Relaxed structures: P4mm BaTiO3(100) on Fd-3m CoAl2O4(100)

2 cells of BaTiO3(100) on 1 of CoAl2O4(100), with [011] along [011]; the film is strained by +1.5% and −0.1% in the plane and −0.1% along its normal. The learned potential PET-MAD placed the film on the substrate, for up to three pairs of terminations. DFT then relaxed up to 6 Å on each side of the interface, with the rest of the substrate held and the rest of the film rigid, and the same atoms of each slab alone.

The interface (18 Al, 10 Ba, 9 Co, 66 O and 10 Ti atoms), relaxed in r2SCAN+rVV10:
113
Lattice="5.7049 0 0 0 5.7049 0 0 0 51.84" pbc="T T F"
O 1.215 5.287 6.796
O 4.208 3.502 7.286
Al 5.591 4.462 7.375
Co 2.369 5.655 8.185
Al 4.192 2.875 9.008
O 5.655 1.711 9.095
O 0.076 4.184 9.149
O 2.759 1.579 9.217
Al 1.321 2.836 9.435
O 2.737 4.114 9.373
Co 5.692 0.146 10.216
O 4.084 2.843 11.077
Al 2.868 1.418 11.238
O 1.577 2.819 11.222
Al 2.855 4.276 11.237
O 1.582 0.011 11.345
O 4.117 0.002 11.336
Co 5.626 2.852 12.254
O 2.852 1.263 13.135
O 2.852 4.442 13.135
Al 1.426 0 13.25
Al 4.279 0 13.25
O 0 1.263 13.366
O 0 4.442 13.366
Co 2.852 2.852 14.259
O 1.263 0 15.152
O 4.442 0 15.152
Al 0 1.426 15.267
Al 0 4.279 15.267
O 1.263 2.852 15.383
O 4.442 2.852 15.383
Co 2.852 0 16.276
O 0 1.59 17.169
O 0 4.115 17.169
Al 1.426 2.852 17.284
Al 4.279 2.852 17.284
O 2.852 1.59 17.4
O 2.852 4.115 17.4
Co 0 0 18.293
O 1.59 2.852 19.186
O 4.115 2.852 19.186
Al 2.852 1.426 19.301
Al 2.852 4.279 19.301
O 1.59 0 19.417
O 4.115 0 19.417
Co 0.002 2.778 20.304
O 2.849 1.272 21.225
O 2.846 4.434 21.215
Al 1.425 0.013 21.307
Al 4.268 0.005 21.315
O 5.699 4.435 21.336
O 5.69 1.227 21.475
Co 2.828 2.852 22.42
Al 0.027 4.163 23.124
O 4.444 5.606 23.216
O 1.253 5.62 23.262
O 1.179 2.811 23.359
Al 0.034 1.369 23.493
O 4.465 2.875 23.564
Co 2.858 5.302 24.275
O 5.366 1.328 25.279
Al 4.215 2.663 25.444
O 2.96 3.882 25.419
O 4.109 2.517 27.193
O 1.262 5.395 27.213
Ti 5.487 0.888 27.273
O 1.257 2.595 27.332
Ti 2.432 3.913 27.326
O 4.175 5.418 27.334
Ba 2.635 1.088 29.185
O 5.551 1.081 29.229
Ba 5.418 3.88 29.214
O 2.677 3.956 29.241
Ti 5.368 1.068 31.209
O 1.279 2.543 31.217
O 4.131 2.466 31.205
Ti 2.502 3.936 31.225
O 1.274 5.328 31.213
O 4.129 5.391 31.217
Ba 2.593 1.084 33.189
O 5.539 1.074 33.185
O 2.687 3.926 33.185
Ba 5.445 3.937 33.189
Ti 5.357 1.084 35.18
O 1.281 2.537 35.174
O 4.145 2.472 35.174
Ti 2.505 3.936 35.18
O 1.293 5.324 35.174
O 4.134 5.389 35.174
Ba 2.593 1.084 37.163
O 5.539 1.074 37.159
O 2.687 3.926 37.159
Ba 5.445 3.937 37.163
O 1.281 2.537 39.147
O 4.145 2.472 39.147
O 1.293 5.324 39.147
O 4.134 5.389 39.147
Ti 5.357 1.084 39.153
Ti 2.505 3.936 39.153
Ba 2.596 1.082 41.107
O 5.537 1.076 41.113
O 2.685 3.929 41.113
Ba 5.449 3.934 41.107
O 1.251 2.528 43.137
O 4.104 2.479 43.137
O 1.252 5.332 43.137
O 4.103 5.38 43.137
Ti 5.399 1.08 43.153
Ti 2.547 3.932 43.153
Ba 2.592 1.084 44.986
O 5.538 1.077 45.038
O 2.685 3.929 45.038
Ba 5.444 3.936 44.986

The strained slab of P4mm BaTiO3(100) alone (10 Ba, 30 O and 10 Ti atoms), relaxed in r2SCAN+rVV10:
50
Lattice="5.7049 0 0 0 5.7049 0 0 0 32" pbc="T T F"
O 4.193 2.476 7.111
O 1.341 2.567 7.111
O 1.341 5.328 7.111
O 4.193 5.419 7.111
Ti 5.358 1.095 7.223
Ti 2.505 3.948 7.223
Ba 2.6 1.096 9.005
Ba 5.452 3.949 9.005
O 5.539 1.095 9.091
O 2.686 3.947 9.091
Ti 5.349 1.096 11.09
O 4.13 2.486 11.075
O 1.277 2.557 11.075
Ti 2.496 3.949 11.09
O 1.278 5.338 11.075
O 4.13 5.41 11.075
Ba 2.586 1.101 13.05
O 5.533 1.09 13.046
O 2.68 3.943 13.046
Ba 5.439 3.953 13.05
Ti 5.351 1.101 15.041
O 4.139 2.489 15.034
O 1.275 2.554 15.035
Ti 2.498 3.953 15.041
O 1.286 5.341 15.034
O 4.127 5.406 15.035
Ba 2.586 1.101 17.023
O 5.533 1.09 17.019
O 2.68 3.943 17.019
Ba 5.439 3.953 17.023
Ti 5.351 1.101 19.014
O 4.139 2.489 19.008
O 1.275 2.554 19.008
Ti 2.498 3.953 19.014
O 1.286 5.341 19.008
O 4.127 5.406 19.008
Ba 2.59 1.099 20.968
O 5.531 1.093 20.974
O 2.679 3.945 20.974
Ba 5.442 3.951 20.968
Ti 5.393 1.097 23.014
O 1.244 2.545 22.998
O 4.098 2.496 22.998
Ti 2.54 3.949 23.014
O 1.245 5.348 22.998
O 4.097 5.397 22.998
Ba 2.586 1.1 24.846
Ba 5.438 3.953 24.846
O 5.531 1.093 24.899
O 2.679 3.946 24.899

The interface (18 Al, 10 Ba, 9 Co, 66 O and 10 Ti atoms), relaxed in r2SCAN+rVV10:
113
Lattice="5.7049 0 0 0 5.7049 0 0 0 51.84" pbc="T T F"
O 1.255 5.503 6.819
O 4.094 4.053 7.338
Al 5.629 4.783 7.486
Co 2.711 5.496 7.978
O 5.605 1.723 8.994
Al 4.186 2.963 9.033
O 2.789 1.593 9.147
O 0.092 4.169 9.162
Al 1.334 2.791 9.384
O 2.704 4.104 9.397
Co 5.703 0.186 10.203
O 4.093 2.849 11.053
Al 2.878 1.41 11.192
O 1.567 2.779 11.192
Al 2.834 4.267 11.23
O 1.576 0.01 11.325
O 4.118 0 11.312
Co 5.631 2.852 12.235
O 2.852 1.263 13.113
O 2.852 4.442 13.113
Al 1.426 0 13.228
Al 4.279 0 13.228
O 0 1.263 13.344
O 0 4.442 13.344
Co 2.852 2.852 14.237
O 1.263 0 15.13
O 4.442 0 15.13
Al 0 1.426 15.245
Al 0 4.279 15.245
O 1.263 2.852 15.361
O 4.442 2.852 15.361
Co 2.852 0 16.254
O 0 1.59 17.146
O 0 4.115 17.146
Al 1.426 2.852 17.262
Al 4.279 2.852 17.262
O 2.852 1.59 17.378
O 2.852 4.115 17.378
Co 0 0 18.271
O 1.59 2.852 19.163
O 4.115 2.852 19.163
Al 2.852 1.426 19.279
Al 2.852 4.279 19.279
O 1.59 0 19.395
O 4.115 0 19.395
Co 0.002 2.778 20.285
O 2.849 1.272 21.202
O 2.846 4.434 21.191
Al 1.425 0.014 21.287
Al 4.268 0.006 21.294
O 5.699 4.436 21.313
O 5.69 1.226 21.452
Co 2.828 2.853 22.4
Al 0.026 4.164 23.102
O 1.252 5.621 23.239
O 4.444 5.606 23.192
O 1.178 2.81 23.334
Al 0.032 1.369 23.473
O 4.463 2.876 23.541
Co 2.858 5.302 24.254
O 5.362 1.329 25.255
Al 4.212 2.663 25.424
O 2.956 3.881 25.394
O 4.106 2.516 27.17
O 1.258 5.393 27.19
Ti 5.484 0.887 27.254
O 1.253 2.593 27.309
Ti 2.428 3.912 27.305
O 4.17 5.417 27.311
Ba 2.631 1.086 29.164
O 5.546 1.08 29.204
Ba 5.414 3.879 29.192
O 2.673 3.955 29.216
Ti 5.364 1.067 31.19
O 1.275 2.542 31.193
O 4.126 2.465 31.182
Ti 2.498 3.935 31.205
O 1.27 5.327 31.189
O 4.125 5.39 31.193
Ba 2.588 1.083 33.166
O 5.534 1.073 33.162
O 2.682 3.925 33.162
Ba 5.44 3.936 33.166
Ti 5.352 1.083 35.157
O 1.276 2.536 35.151
O 4.14 2.471 35.15
Ti 2.499 3.935 35.157
O 1.288 5.323 35.15
O 4.129 5.388 35.151
Ba 2.588 1.083 37.139
O 5.534 1.073 37.136
O 2.682 3.925 37.136
Ba 5.44 3.936 37.139
Ti 5.352 1.083 39.13
O 1.276 2.536 39.124
O 4.14 2.471 39.124
Ti 2.499 3.935 39.13
O 1.288 5.323 39.124
O 4.129 5.388 39.124
Ba 2.591 1.081 41.084
O 5.532 1.075 41.09
O 2.68 3.928 41.09
Ba 5.444 3.933 41.084
Ti 5.394 1.079 43.13
O 1.246 2.527 43.114
O 4.099 2.478 43.114
Ti 2.542 3.931 43.13
O 1.247 5.331 43.114
O 4.098 5.379 43.114
Ba 2.587 1.083 44.962
O 5.533 1.075 45.015
O 2.68 3.928 45.015
Ba 5.439 3.935 44.962

The interface (18 Al, 10 Ba, 9 Co, 66 O and 10 Ti atoms), relaxed in r2SCAN+rVV10:
113
Lattice="5.7049 0 0 0 5.7049 0 0 0 51.84" pbc="T T F"
O 1.255 5.503 6.676
O 4.094 4.053 7.196
Al 5.629 4.783 7.343
Co 2.711 5.496 7.835
O 5.605 1.723 8.851
Al 4.186 2.963 8.89
O 2.789 1.593 9.005
O 0.092 4.169 9.019
Al 1.334 2.791 9.241
O 2.704 4.104 9.254
Co 5.703 0.186 10.06
O 4.093 2.849 10.91
Al 2.878 1.41 11.049
O 1.567 2.779 11.049
Al 2.834 4.267 11.087
O 1.576 0.01 11.182
O 4.118 0 11.169
Co 5.631 2.852 12.092
O 2.852 1.263 12.97
O 2.852 4.442 12.97
Al 1.426 0 13.085
Al 4.279 0 13.085
O 0 1.263 13.201
O 0 4.442 13.201
Co 2.852 2.852 14.094
O 1.263 0 14.987
O 4.442 0 14.987
Al 0 1.426 15.102
Al 0 4.279 15.102
O 1.263 2.852 15.218
O 4.442 2.852 15.218
Co 2.852 0 16.111
O 0 1.59 17.004
O 0 4.115 17.004
Al 1.426 2.852 17.119
Al 4.279 2.852 17.119
O 2.852 1.59 17.235
O 2.852 4.115 17.235
Co 0 0 18.128
O 1.59 2.852 19.021
O 4.115 2.852 19.021
Al 2.852 1.426 19.136
Al 2.852 4.279 19.136
O 1.59 0 19.252
O 4.115 0 19.252
Co 0 2.852 20.105
O 2.85 1.281 21.062
O 2.85 4.422 21.062
Al 1.434 5.704 21.134
O 5.672 1.255 21.201
O 5.672 4.449 21.201
Al 4.248 5.704 21.157
Co 2.879 2.852 22.328
Al 0.034 1.456 23.026
Al 0.034 4.248 23.026
O 1.218 5.704 23.022
O 1.172 2.852 23.148
O 4.499 5.704 23.081
O 4.538 2.851 23.538
Co 2.786 5.704 24.204
O 2.853 1.443 25.34
Al 3.809 2.852 25.301
O 2.855 4.261 25.34
O 4.67 2.851 26.812
Ba 1.425 2.851 27.298
Ba 4.16 5.704 27.289
O 1.292 5.703 27.488
O 2.926 1.48 29.241
O 2.926 4.221 29.242
Ti 1.264 5.704 29.243
O 5.693 1.443 29.356
Ti 4.218 2.851 29.445
O 5.692 4.258 29.356
Ba 4.199 0 31.305
O 4.251 2.849 31.303
Ba 1.369 2.852 31.311
O 1.462 5.701 31.374
Ti 1.255 0.004 33.313
O 0.043 1.392 33.307
O 2.884 1.457 33.307
Ti 4.108 2.856 33.313
O 2.896 4.244 33.307
O 0.032 4.309 33.307
Ba 4.196 0.004 35.296
O 4.29 2.846 35.292
Ba 1.343 2.857 35.296
O 1.437 5.698 35.292
Ti 1.255 0.004 37.286
O 0.043 1.392 37.28
O 2.884 1.457 37.281
Ti 4.108 2.856 37.286
O 2.896 4.244 37.28
O 0.032 4.309 37.281
Ba 4.196 0.004 39.269
O 4.29 2.846 39.265
Ba 1.343 2.857 39.269
O 1.437 5.698 39.265
O 0.038 1.388 41.239
O 2.889 1.463 41.24
Ti 4.106 2.851 41.226
O 2.89 4.241 41.239
O 0.037 4.316 41.24
Ti 1.253 5.704 41.226
O 1.44 0 43.219
O 4.293 2.852 43.219
Ba 4.206 0 43.307
Ba 1.353 2.853 43.307
Ti 1.26 0.001 45.094
Ti 4.112 2.853 45.094
O 0.094 1.38 45.212
O 2.946 1.476 45.212
O 2.946 4.233 45.212
O 0.094 4.329 45.212

The strained slab of P4mm BaTiO3(100) alone (10 Ba, 30 O and 10 Ti atoms), relaxed in r2SCAN+rVV10:
50
Lattice="5.7049 0 0 0 5.7049 0 0 0 32" pbc="T T F"
O 4.291 2.848 7.102
O 1.438 5.7 7.102
Ba 1.346 2.851 7.157
Ba 4.199 5.703 7.157
O 0.007 1.399 9.008
O 2.859 1.446 9.008
Ti 4.149 2.85 8.992
O 0.007 4.298 9.008
O 2.86 4.252 9.008
Ti 1.297 5.702 8.992
O 4.289 2.847 11.022
Ba 1.35 2.852 11.035
O 1.436 5.7 11.022
Ba 4.202 5.704 11.035
Ti 1.256 0.003 12.996
O 0.044 1.39 12.99
O 2.885 1.456 12.99
Ti 4.108 2.855 12.996
O 2.896 4.243 12.99
O 0.032 4.308 12.99
Ba 4.196 0.003 14.979
O 4.29 2.845 14.975
Ba 1.344 2.855 14.979
O 1.438 5.697 14.975
Ti 1.256 0.003 16.969
O 0.044 1.39 16.963
O 2.885 1.456 16.963
Ti 4.108 2.855 16.969
O 2.896 4.243 16.963
O 0.032 4.308 16.963
O 4.29 2.845 18.948
O 1.438 5.697 18.948
Ba 4.196 0.003 18.952
Ba 1.344 2.855 18.952
O 0.038 1.387 20.922
O 2.89 1.462 20.923
Ti 4.106 2.85 20.909
O 2.89 4.239 20.922
O 0.037 4.314 20.923
Ti 1.254 5.702 20.909
O 4.293 2.851 22.902
O 1.441 5.703 22.902
Ba 1.354 2.851 22.99
Ba 4.206 5.704 22.99
Ti 4.113 2.852 24.777
Ti 1.26 5.704 24.777
O 0.094 1.379 24.895
O 2.947 1.475 24.895
O 2.947 4.231 24.895
O 0.094 4.327 24.895
